Relaxed structures: Pnma LaScO3(100) on Pm-3m PbTiO3(110)

1 cell of LaScO3(100) on 2 of PbTiO3(110), with [001] along [1-10]; the film is strained by −2.0% and −2.8% in the plane and +2.1% along its normal. The learned potential PET-MAD placed the film on the substrate, for up to three pairs of terminations. DFT then relaxed up to 6 Å on each side of the interface, with the rest of the substrate held and the rest of the film rigid, and the same atoms of each slab alone.

The interface (14 La, 84 O, 14 Pb, 14 Sc and 14 Ti atoms), relaxed in r2SCAN+rVV10:
140
Lattice="0 5.5573 0 -7.8592 0 0 0 0 53.76" pbc="T T F"
O -5.882 3.833 7.149
O -1.952 3.833 7.149
Pb -7.841 4.952 7.607
Pb -3.912 4.952 7.607
O -7.85 2.857 8.603
O -3.921 2.857 8.603
Ti -5.879 2.837 8.783
Ti -1.95 2.837 8.783
O -5.886 1.226 9.759
O -1.956 1.226 9.759
O -5.897 4.083 10.055
O -1.967 4.083 10.055
Ti -5.807 0.149 11.258
Ti -1.877 0.149 11.258
O -3.938 5.512 11.398
O -0.008 5.512 11.398
Pb -7.815 3.034 11.475
Pb -3.885 3.034 11.475
O -5.894 1.389 12.717
O -1.965 1.389 12.717
O -5.894 4.168 12.717
O -1.965 4.168 12.717
Pb -3.93 0 14.107
Pb 0 0 14.107
Ti -5.894 2.779 14.107
O -3.93 2.779 14.107
Ti -1.965 2.779 14.107
O 0 2.779 14.107
O -5.894 1.389 15.496
O -1.965 1.389 15.496
O -5.894 4.168 15.496
O -1.965 4.168 15.496
Ti -5.894 0 16.885
O -3.93 0 16.885
Ti -1.965 0 16.885
O 0 0 16.885
Pb -3.93 2.779 16.885
Pb 0 2.779 16.885
O -5.894 1.389 18.274
O -1.965 1.389 18.274
O -5.894 4.168 18.274
O -1.965 4.168 18.274
Pb -3.93 0 19.664
Pb 0 0 19.664
Ti -5.894 2.779 19.664
O -3.93 2.779 19.664
Ti -1.965 2.779 19.664
O 0 2.779 19.664
O -5.959 4.159 21.033
O -1.97 4.155 21.033
O -5.892 1.372 21.073
O -2.023 1.37 21.066
Ti -5.814 0.032 22.449
Ti -1.915 0.038 22.444
O -0.029 0.026 22.448
Pb -7.752 2.881 22.414
Pb -3.812 2.879 22.442
O -3.953 5.413 22.43
O -1.917 4.049 23.745
O -6.035 4.068 23.751
O -5.822 1.273 23.924
O -2.115 1.265 23.906
Pb -7.78 0.017 25.082
Ti -5.807 2.824 25.238
Ti -1.922 2.82 25.23
O -3.947 2.986 25.227
Pb -3.841 0.068 25.292
O -0.03 2.505 25.259
O -6.198 4.197 26.476
O -1.696 4.195 26.482
O -5.674 1.619 26.808
O -2.224 1.6 26.787
La -7.848 2.783 27.843
O -3.927 5.025 27.986
Sc -5.871 5.521 28.07
Sc -1.976 5.522 28.078
O -7.856 0.457 28.24
La -3.921 2.719 28.258
O -6.293 3.895 29.292
O -1.555 3.897 29.296
O -5.5 1.127 29.769
O -2.353 1.133 29.766
O -3.924 3.308 30.749
La -7.851 5.462 30.706
Sc -5.877 2.76 30.995
Sc -1.97 2.762 30.996
O -7.854 2.214 31.175
La -3.925 0.043 31.26
O -6.281 4.418 32.193
O -1.567 4.419 32.195
O -5.484 1.636 32.738
O -2.361 1.637 32.738
La -7.854 2.814 33.631
O -3.926 4.973 33.733
Sc -5.889 5.527 33.937
Sc -1.958 5.527 33.936
O -7.852 0.519 34.142
La -3.922 2.682 34.24
O -6.286 3.857 35.129
O -1.554 3.857 35.128
O -5.487 1.079 35.697
O -2.362 1.081 35.694
La -7.851 5.458 36.587
O -3.922 3.297 36.684
Sc -5.888 2.747 36.889
Sc -1.957 2.748 36.887
O -7.855 2.193 37.092
La -3.924 0.037 37.194
O -6.294 4.415 38.087
O -1.555 4.416 38.087
O -5.484 1.636 38.644
O -2.361 1.637 38.644
La -7.854 2.814 39.536
O -3.926 4.973 39.639
Sc -5.889 5.527 39.843
Sc -1.958 5.527 39.842
O -7.852 0.519 40.047
La -3.922 2.682 40.146
O -6.286 3.857 41.035
O -1.554 3.857 41.034
O -5.487 1.079 41.603
O -2.362 1.081 41.6
La -7.852 5.464 42.45
O -3.924 3.293 42.631
Sc -5.895 2.726 42.805
Sc -1.953 2.726 42.805
O -7.854 2.19 43.008
La -3.924 0.071 43.125
O -6.269 4.443 43.941
O -1.576 4.445 43.938
O -5.502 1.587 44.537
O -2.343 1.587 44.536
La -7.853 2.722 45.523
O -3.923 5.176 45.673
Sc -5.981 5.373 45.678
Sc -1.866 5.372 45.675
La -3.923 2.812 45.982
O -7.853 0.485 46.065
O -6.007 3.598 46.636
O -1.841 3.597 46.633

The strained slab of Pnma LaScO3(100) alone (14 La, 42 O and 14 Sc atoms), relaxed in r2SCAN+rVV10:
70
Lattice="0 5.5573 0 -7.8592 0 0 0 0 33.6" pbc="T T F"
O -5.772 1.893 7.051
O -2.08 1.893 7.051
O -3.926 5.011 7.614
La -7.855 2.692 7.702
Sc -5.798 0.12 7.991
Sc -2.054 0.12 7.991
O -7.855 0.275 7.973
La -3.926 2.771 8.177
O -6.259 3.909 9.146
O -1.592 3.909 9.146
O -5.521 1.05 9.739
O -2.33 1.05 9.739
La -7.855 5.416 10.55
O -3.926 3.288 10.697
Sc -5.884 2.76 10.879
Sc -1.967 2.76 10.878
O -7.855 2.2 11.023
La -3.926 0.027 11.235
O -6.294 4.399 12.098
O -1.558 4.399 12.099
O -5.486 1.627 12.643
O -2.362 1.628 12.644
La -7.856 2.805 13.536
O -3.928 4.964 13.639
Sc -5.89 5.519 13.842
Sc -1.96 5.519 13.842
O -7.854 0.51 14.047
La -3.924 2.673 14.145
O -6.288 3.848 15.035
O -1.555 3.848 15.033
O -5.488 1.07 15.602
O -2.364 1.072 15.6
La -7.853 5.449 16.493
O -3.924 3.288 16.589
Sc -5.889 2.739 16.794
Sc -1.959 2.739 16.792
O -7.857 2.185 16.997
La -3.926 0.028 17.099
O -6.295 4.407 17.993
O -1.557 4.407 17.992
O -5.486 1.627 18.549
O -2.362 1.628 18.549
La -7.856 2.805 19.442
O -3.928 4.964 19.544
Sc -5.89 5.519 19.748
Sc -1.96 5.519 19.747
O -7.854 0.51 19.953
La -3.924 2.673 20.051
O -6.288 3.848 20.94
O -1.555 3.848 20.939
O -5.488 1.07 21.508
O -2.364 1.072 21.505
La -7.853 5.455 22.355
O -3.925 3.284 22.536
Sc -5.896 2.717 22.71
Sc -1.954 2.717 22.71
O -7.855 2.182 22.913
La -3.925 0.063 23.031
O -6.271 4.434 23.847
O -1.578 4.436 23.843
O -5.504 1.578 24.442
O -2.344 1.578 24.441
La -7.854 2.713 25.428
O -3.925 5.167 25.579
Sc -5.982 5.364 25.583
Sc -1.868 5.364 25.581
La -3.925 2.803 25.887
O -7.854 0.476 25.97
O -6.008 3.589 26.541
O -1.843 3.588 26.538
